Relaxed structures from a DFT study of the reaction MoCl5 → MoCl4* + Cl* (dissociative adsorption) on bare Al(111)

They can include metastable forms and reference structures, such as a clean host or a free molecule. Learned potentials proposed many of the starting structures, and made any amorphous part.

A slab (Al64), relaxed in r2SCAN+rVV10 with the first 32 atoms held:
64
Lattice="11.281 0 0 -5.6405 9.7696 0 0 0 25" pbc="T T F"
Al 0 1.628 6
Al 2.82 1.628 6
Al 5.641 1.628 6
Al 8.461 1.628 6
Al -1.41 4.071 6
Al 1.41 4.071 6
Al 4.23 4.071 6
Al 7.051 4.071 6
Al -2.82 6.513 6
Al 0 6.513 6
Al 2.82 6.513 6
Al 5.641 6.513 6
Al -4.23 8.956 6
Al -1.41 8.956 6
Al 1.41 8.956 6
Al 4.23 8.956 6
Al 1.41 0.814 8.303
Al 4.23 0.814 8.303
Al 7.051 0.814 8.303
Al 9.871 0.814 8.303
Al 0 3.257 8.303
Al 2.82 3.257 8.303
Al 5.64 3.257 8.303
Al 8.461 3.257 8.303
Al -1.41 5.699 8.303
Al 1.41 5.699 8.303
Al 4.23 5.699 8.303
Al 7.051 5.699 8.303
Al -2.82 8.141 8.303
Al 0 8.141 8.303
Al 2.82 8.141 8.303
Al 5.641 8.141 8.303
Al 0 0.002 10.587
Al 2.82 -0.001 10.588
Al 5.639 0 10.587
Al 8.46 0.001 10.586
Al 1.411 2.442 10.586
Al 4.231 2.441 10.587
Al 7.05 2.443 10.587
Al 9.869 2.443 10.587
Al -2.821 4.886 10.587
Al 0 4.883 10.586
Al 2.821 4.885 10.586
Al 5.641 4.884 10.587
Al -4.23 7.327 10.587
Al -1.411 7.327 10.587
Al 1.409 7.328 10.586
Al 4.231 7.329 10.586
Al -0.001 1.629 12.903
Al 2.821 1.628 12.905
Al 5.641 1.628 12.903
Al 8.46 1.629 12.905
Al -1.411 4.069 12.906
Al 1.41 4.07 12.901
Al 4.23 4.071 12.905
Al 7.051 4.071 12.903
Al -2.821 6.514 12.903
Al -0.001 6.513 12.903
Al 2.82 6.514 12.9
Al 5.641 6.514 12.901
Al -4.23 8.955 12.907
Al -1.409 8.956 12.903
Al 1.409 8.956 12.903
Al 4.23 8.957 12.899

A slab (Al64Cl5Mo, net moment 1.9 μB), relaxed in r2SCAN+rVV10 with the first 32 atoms held:
70
Lattice="11.281 0 0 -5.6405 9.7696 0 0 0 25" pbc="T T F"
Al 0 1.628 6
Al 2.82 1.628 6
Al 5.641 1.628 6
Al 8.461 1.628 6
Al -1.41 4.071 6
Al 1.41 4.071 6
Al 4.23 4.071 6
Al 7.051 4.071 6
Al -2.82 6.513 6
Al 0 6.513 6
Al 2.82 6.513 6
Al 5.641 6.513 6
Al -4.23 8.956 6
Al -1.41 8.956 6
Al 1.41 8.956 6
Al 4.23 8.956 6
Al 1.41 0.814 8.303
Al 4.23 0.814 8.303
Al 7.051 0.814 8.303
Al 9.871 0.814 8.303
Al 0 3.257 8.303
Al 2.82 3.257 8.303
Al 5.64 3.257 8.303
Al 8.461 3.257 8.303
Al -1.41 5.699 8.303
Al 1.41 5.699 8.303
Al 4.23 5.699 8.303
Al 7.051 5.699 8.303
Al -2.82 8.141 8.303
Al 0 8.141 8.303
Al 2.82 8.141 8.303
Al 5.641 8.141 8.303
Al 8.454 0.002 10.536
Al 4.218 2.435 10.525
Al 7.051 2.449 10.547
Al 5.646 4.882 10.547
Al 4.229 7.321 10.536
Al 0.03 0.017 10.617
Al -1.389 2.428 10.586
Al 1.381 2.461 10.634
Al -2.812 4.89 10.569
Al 0.015 4.881 10.583
Al 2.794 4.865 10.575
Al -1.406 7.342 10.583
Al 1.404 7.324 10.568
Al -4.232 7.353 10.586
Al -2.819 9.736 10.633
Al -0.031 9.756 10.575
Al 2.811 1.622 12.804
Al 8.419 1.627 12.814
Al 5.656 1.656 12.793
Al 4.262 4.071 12.793
Al 2.809 6.5 12.84
Al 5.618 6.478 12.815
Al 4.168 8.919 12.789
Al 1.393 8.952 12.84
Al -1.389 4.082 12.853
Al 7.071 4.083 12.868
Al -2.799 6.525 12.853
Al 0.013 6.521 12.893
Al -0.087 1.596 13.145
Al 1.423 4.064 13.142
Al -4.302 8.896 13.145
Al -1.411 8.97 13.144
Mo 1.782 1.026 15.176
Cl 2.044 3.585 15.33
Cl -1.511 9.746 15.332
Cl -0.595 1.61 15.452
Cl -4.544 8.445 15.452
Cl 2.028 1.172 17.506

A slab (Al64Cl5Mo, net moment 1.7 μB), relaxed in r2SCAN+rVV10 with the first 32 atoms held:
70
Lattice="11.281 0 0 -5.6405 9.7696 0 0 0 25" pbc="T T F"
Al 0 1.628 6
Al 2.82 1.628 6
Al 5.641 1.628 6
Al 8.461 1.628 6
Al -1.41 4.071 6
Al 1.41 4.071 6
Al 4.23 4.071 6
Al 7.051 4.071 6
Al -2.82 6.513 6
Al 0 6.513 6
Al 2.82 6.513 6
Al 5.641 6.513 6
Al -4.23 8.956 6
Al -1.41 8.956 6
Al 1.41 8.956 6
Al 4.23 8.956 6
Al 1.41 0.814 8.303
Al 4.23 0.814 8.303
Al 7.051 0.814 8.303
Al 9.871 0.814 8.303
Al 0 3.257 8.303
Al 2.82 3.257 8.303
Al 5.64 3.257 8.303
Al 8.461 3.257 8.303
Al -1.41 5.699 8.303
Al 1.41 5.699 8.303
Al 4.23 5.699 8.303
Al 7.051 5.699 8.303
Al -2.82 8.141 8.303
Al 0 8.141 8.303
Al 2.82 8.141 8.303
Al 5.641 8.141 8.303
Al 0 4.879 10.538
Al 2.82 4.896 10.543
Al 5.641 4.879 10.538
Al 0.03 0.021 10.63
Al 5.61 0.021 10.63
Al 8.461 0.021 10.587
Al -1.395 2.425 10.587
Al 1.381 2.426 10.599
Al 4.259 2.426 10.599
Al 7.035 2.425 10.586
Al 8.461 4.875 10.552
Al 1.406 7.349 10.553
Al 4.235 7.349 10.553
Al -4.231 7.351 10.581
Al -1.41 7.351 10.581
Al -2.82 9.746 10.568
Al 2.82 1.635 12.773
Al -1.399 4.073 12.834
Al 1.429 4.111 12.809
Al 4.212 4.111 12.809
Al 7.039 4.073 12.834
Al -2.82 6.433 12.803
Al 0.026 6.486 12.811
Al 5.615 6.486 12.811
Al 8.461 1.638 12.904
Al 2.82 6.539 12.86
Al 1.417 8.985 12.86
Al 4.224 8.985 12.86
Al -0.005 1.662 13.142
Al 5.645 1.661 13.144
Al -4.234 8.862 13.096
Al -1.406 8.862 13.096
Mo 2.822 0.422 15.101
Cl 0.744 1.944 15.312
Cl 4.901 1.94 15.314
Cl -4.517 8.432 15.407
Cl -1.125 8.428 15.407
Cl 2.821 0.687 17.437

A slab (Al64Cl5Mo, net moment 2.9 μB), relaxed in r2SCAN+rVV10 with the first 32 atoms held:
70
Lattice="11.281 0 0 -5.6405 9.7696 0 0 0 25" pbc="T T F"
Al 0 1.628 6
Al 2.82 1.628 6
Al 5.641 1.628 6
Al 8.461 1.628 6
Al -1.41 4.071 6
Al 1.41 4.071 6
Al 4.23 4.071 6
Al 7.051 4.071 6
Al -2.82 6.513 6
Al 0 6.513 6
Al 2.82 6.513 6
Al 5.641 6.513 6
Al -4.23 8.956 6
Al -1.41 8.956 6
Al 1.41 8.956 6
Al 4.23 8.956 6
Al 1.41 0.814 8.303
Al 4.23 0.814 8.303
Al 7.051 0.814 8.303
Al 9.871 0.814 8.303
Al 0 3.257 8.303
Al 2.82 3.257 8.303
Al 5.64 3.257 8.303
Al 8.461 3.257 8.303
Al -1.41 5.699 8.303
Al 1.41 5.699 8.303
Al 4.23 5.699 8.303
Al 7.051 5.699 8.303
Al -2.82 8.141 8.303
Al 0 8.141 8.303
Al 2.82 8.141 8.303
Al 5.641 8.141 8.303
Al 5.65 4.896 10.535
Al 7.045 7.314 10.535
Al -0.006 0.036 10.572
Al 5.611 0.017 10.618
Al 8.445 0.008 10.577
Al -1.397 2.431 10.601
Al 4.264 2.44 10.561
Al 7.038 2.428 10.592
Al 1.371 2.465 10.612
Al -2.801 4.874 10.565
Al 0.017 4.879 10.601
Al 2.786 4.872 10.572
Al -1.404 7.345 10.592
Al 1.395 7.337 10.577
Al 4.226 7.33 10.559
Al -2.802 9.741 10.56
Al 2.833 1.621 12.717
Al 4.269 4.125 12.755
Al 7.083 4.088 12.828
Al -2.819 6.477 12.828
Al 2.816 6.542 12.839
Al -4.258 8.895 12.756
Al 4.203 8.945 12.839
Al 8.462 1.62 12.885
Al -1.359 4.042 12.898
Al 0.008 6.517 12.885
Al 5.64 6.514 12.862
Al 1.368 8.98 12.897
Al 5.628 1.681 13.147
Al -1.462 8.94 13.145
Al 0.015 1.581 13.159
Al 1.459 4.082 13.161
Cl 0.38 1.113 15.432
Cl 5.278 2.133 15.43
Cl 2.051 4 15.434
Cl -2.027 9.017 15.427
Mo 2.831 1.623 15.462
Cl 2.819 1.62 17.792

A slab (Al64Cl5Mo, net moment 2.6 μB), relaxed in r2SCAN+rVV10 with the first 32 atoms held:
70
Lattice="11.281 0 0 -5.6405 9.7696 0 0 0 25" pbc="T T F"
Al 0 1.628 6
Al 2.82 1.628 6
Al 5.64 1.628 6
Al 8.461 1.628 6
Al -1.41 4.071 6
Al 1.41 4.071 6
Al 4.23 4.071 6
Al 7.051 4.071 6
Al -2.82 6.513 6
Al 0 6.513 6
Al 2.82 6.513 6
Al 5.64 6.513 6
Al -4.23 8.956 6
Al -1.41 8.956 6
Al 1.41 8.956 6
Al 4.23 8.956 6
Al 1.41 0.814 8.303
Al 4.23 0.814 8.303
Al 7.051 0.814 8.303
Al 9.871 0.814 8.303
Al 0 3.257 8.303
Al 2.82 3.257 8.303
Al 5.64 3.257 8.303
Al 8.461 3.257 8.303
Al -1.41 5.699 8.303
Al 1.41 5.699 8.303
Al 4.23 5.699 8.303
Al 7.051 5.699 8.303
Al -2.82 8.141 8.303
Al 0 8.141 8.303
Al 2.82 8.141 8.303
Al 5.64 8.141 8.303
Al 7.033 2.445 10.539
Al 2.819 0.023 10.575
Al 4.216 2.428 10.58
Al -1.415 2.481 10.562
Al 1.452 2.46 10.598
Al 0.01 4.848 10.635
Al -2.796 4.875 10.584
Al 2.802 4.884 10.595
Al 5.63 4.89 10.568
Al -4.223 7.314 10.556
Al -1.408 7.313 10.566
Al 1.42 7.322 10.572
Al 4.237 7.35 10.586
Al 0.006 9.763 10.564
Al 2.849 9.752 10.57
Al 5.614 9.752 10.574
Al 0.017 1.671 12.73
Al 8.408 1.634 12.761
Al 7.007 4.071 12.823
Al -4.213 8.907 12.785
Al -1.394 8.935 12.837
Al 5.624 1.614 12.855
Al 4.222 4.06 12.854
Al -2.822 6.501 12.863
Al -0.01 6.515 12.859
Al 5.632 6.524 12.879
Al 2.853 6.582 12.864
Al 1.424 8.958 12.875
Al 2.813 1.605 13.126
Al -1.454 4.041 13.155
Al 1.442 4.123 13.166
Al 4.266 9.024 13.167
Mo 0.313 2.298 15.338
Cl 10.309 0.043 15.369
Cl 2.55 1.197 15.401
Cl -1.75 3.667 15.435
Cl 1.543 4.409 15.507
Cl 0.232 2.071 17.656

A slab (Al64Cl5Mo, net moment 1.6 μB), relaxed in r2SCAN+rVV10 with the first 32 atoms held:
70
Lattice="11.281 0 0 -5.6405 9.7696 0 0 0 25" pbc="T T F"
Al 0 1.628 6
Al 2.82 1.628 6
Al 5.641 1.628 6
Al 8.461 1.628 6
Al -1.41 4.071 6
Al 1.41 4.071 6
Al 4.23 4.071 6
Al 7.051 4.071 6
Al -2.82 6.513 6
Al 0 6.513 6
Al 2.82 6.513 6
Al 5.641 6.513 6
Al -4.23 8.956 6
Al -1.41 8.956 6
Al 1.41 8.956 6
Al 4.23 8.956 6
Al 1.41 0.814 8.303
Al 4.23 0.814 8.303
Al 7.051 0.814 8.303
Al 9.871 0.814 8.303
Al 0 3.257 8.303
Al 2.82 3.257 8.303
Al 5.64 3.257 8.303
Al 8.461 3.257 8.303
Al -1.41 5.699 8.303
Al 1.41 5.699 8.303
Al 4.23 5.699 8.303
Al 7.051 5.699 8.303
Al -2.82 8.141 8.303
Al 0 8.141 8.303
Al 2.82 8.141 8.303
Al 5.641 8.141 8.303
Al 2.821 4.89 10.549
Al -1.403 7.336 10.549
Al 2.809 0.007 10.614
Al 5.639 0.029 10.593
Al 8.477 0.004 10.553
Al 1.43 2.439 10.565
Al 4.241 2.416 10.619
Al 7.029 2.432 10.566
Al -1.405 2.477 10.586
Al -2.794 4.868 10.583
Al -0.028 4.878 10.584
Al 5.651 4.89 10.557
Al 1.414 7.321 10.551
Al 4.246 7.333 10.562
Al -4.216 7.358 10.576
Al -5.609 9.763 10.574
Al -0.03 1.634 12.807
Al 8.436 1.613 12.824
Al 7.028 4.049 12.83
Al 1.402 4.118 12.825
Al 4.25 4.123 12.82
Al -2.824 6.475 12.799
Al -1.356 8.9 12.839
Al 1.463 8.948 12.807
Al 0.018 6.513 12.858
Al 2.836 6.526 12.865
Al 5.664 6.542 12.852
Al 4.271 8.955 12.854
Al 2.769 1.743 12.991
Al 5.597 1.596 13.204
Al -1.413 4.066 13.222
Al -4.152 9 13.182
Mo 3.634 0.326 15.006
Cl -1.46 4.02 15.397
Cl 5.707 1.558 15.515
Cl 2.417 2.382 15.47
Cl -0.837 8.05 15.513
Cl -4.12 8.901 15.492

A slab (Al64Cl5Mo, net moment 1.5 μB), relaxed in r2SCAN+rVV10 with the first 32 atoms held:
70
Lattice="11.281 0 0 -5.6405 9.7696 0 0 0 25" pbc="T T F"
Al 0 1.628 6
Al 2.82 1.628 6
Al 5.641 1.628 6
Al 8.461 1.628 6
Al -1.41 4.071 6
Al 1.41 4.071 6
Al 4.23 4.071 6
Al 7.051 4.071 6
Al -2.82 6.513 6
Al 0 6.513 6
Al 2.82 6.513 6
Al 5.641 6.513 6
Al -4.23 8.956 6
Al -1.41 8.956 6
Al 1.41 8.956 6
Al 4.23 8.956 6
Al 1.41 0.814 8.303
Al 4.23 0.814 8.303
Al 7.051 0.814 8.303
Al 9.871 0.814 8.303
Al 0 3.257 8.303
Al 2.82 3.257 8.303
Al 5.64 3.257 8.303
Al 8.461 3.257 8.303
Al -1.41 5.699 8.303
Al 1.41 5.699 8.303
Al 4.23 5.699 8.303
Al 7.051 5.699 8.303
Al -2.82 8.141 8.303
Al 0 8.141 8.303
Al 2.82 8.141 8.303
Al 5.641 8.141 8.303
Al 8.458 0.005 10.537
Al -0.005 4.884 10.536
Al 2.794 0.015 10.559
Al 5.644 0.031 10.574
Al 1.43 2.433 10.57
Al 4.237 2.403 10.623
Al 7.026 2.438 10.594
Al 9.86 2.448 10.556
Al -2.829 4.907 10.594
Al 2.841 4.9 10.586
Al 5.663 4.871 10.585
Al -4.194 7.339 10.624
Al -1.437 7.307 10.573
Al 1.448 7.306 10.553
Al 4.226 7.301 10.586
Al -5.624 9.757 10.57
Al -1.395 8.945 12.711
Al 8.451 1.621 12.849
Al -0.073 1.671 12.8
Al -1.409 4.084 12.847
Al 1.398 4.091 12.803
Al 0.035 6.503 12.781
Al 1.436 8.929 12.783
Al 4.206 8.955 12.806
Al 4.274 4.04 12.853
Al 7.071 4.059 12.921
Al 5.686 6.489 12.853
Al 2.752 1.669 13.037
Al -4.301 8.993 13.024
Al 5.676 1.591 13.16
Al -2.773 6.505 13.177
Al 2.853 6.494 13.208
Mo -2.504 9.563 14.933
Cl 5.461 0.629 15.373
Cl 2.533 2.092 15.443
Cl 2.803 6.495 15.389
Cl -2.091 7.132 15.39
Cl -4.806 8.97 15.445

A slab (Al64Cl5Mo, net moment 1.6 μB), relaxed in r2SCAN+rVV10 with the first 32 atoms held:
70
Lattice="11.281 0 0 -5.6405 9.7696 0 0 0 25" pbc="T T F"
Al 0 1.628 6
Al 2.82 1.628 6
Al 5.64 1.628 6
Al 8.461 1.628 6
Al -1.41 4.071 6
Al 1.41 4.071 6
Al 4.23 4.071 6
Al 7.051 4.071 6
Al -2.82 6.513 6
Al 0 6.513 6
Al 2.82 6.513 6
Al 5.64 6.513 6
Al -4.23 8.956 6
Al -1.41 8.956 6
Al 1.41 8.956 6
Al 4.23 8.956 6
Al 1.41 0.814 8.303
Al 4.23 0.814 8.303
Al 7.051 0.814 8.303
Al 9.871 0.814 8.303
Al 0 3.257 8.303
Al 2.82 3.257 8.303
Al 5.64 3.257 8.303
Al 8.461 3.257 8.303
Al -1.41 5.699 8.303
Al 1.41 5.699 8.303
Al 4.23 5.699 8.303
Al 7.051 5.699 8.303
Al -2.82 8.141 8.303
Al 0 8.141 8.303
Al 2.82 8.141 8.303
Al 5.64 8.141 8.303
Al 8.461 0.005 10.55
Al 5.63 0.008 10.556
Al 7.037 2.45 10.562
Al 9.867 2.437 10.551
Al 1.404 2.454 10.553
Al 4.218 2.474 10.576
Al 0.006 4.912 10.602
Al 2.827 4.885 10.615
Al 5.609 4.879 10.574
Al 8.447 4.89 10.555
Al -1.39 7.317 10.566
Al 1.393 7.305 10.609
Al 4.214 7.325 10.558
Al -4.232 7.36 10.585
Al -5.613 9.757 10.588
Al -2.847 9.755 10.583
Al -0.028 1.62 12.849
Al 2.825 1.591 12.802
Al -1.463 4.063 12.812
Al -2.794 6.5 12.828
Al 5.672 6.522 12.803
Al -1.39 8.937 12.829
Al 1.387 9.006 12.816
Al 4.227 8.991 12.835
Al 8.443 1.64 12.865
Al 5.619 1.659 12.854
Al 1.351 3.999 12.883
Al 7.012 4.073 12.853
Al 2.861 6.614 12.928
Al 4.153 4.115 13.183
Al 0.047 6.482 13.203
Al -4.228 8.953 13.215
Mo 2.057 5.285 15.003
Cl -4.222 8.917 15.391
Cl 0.882 3.234 15.509
Cl 4.159 4.08 15.494
Cl -0.026 6.5 15.513
Cl 3.26 7.337 15.479
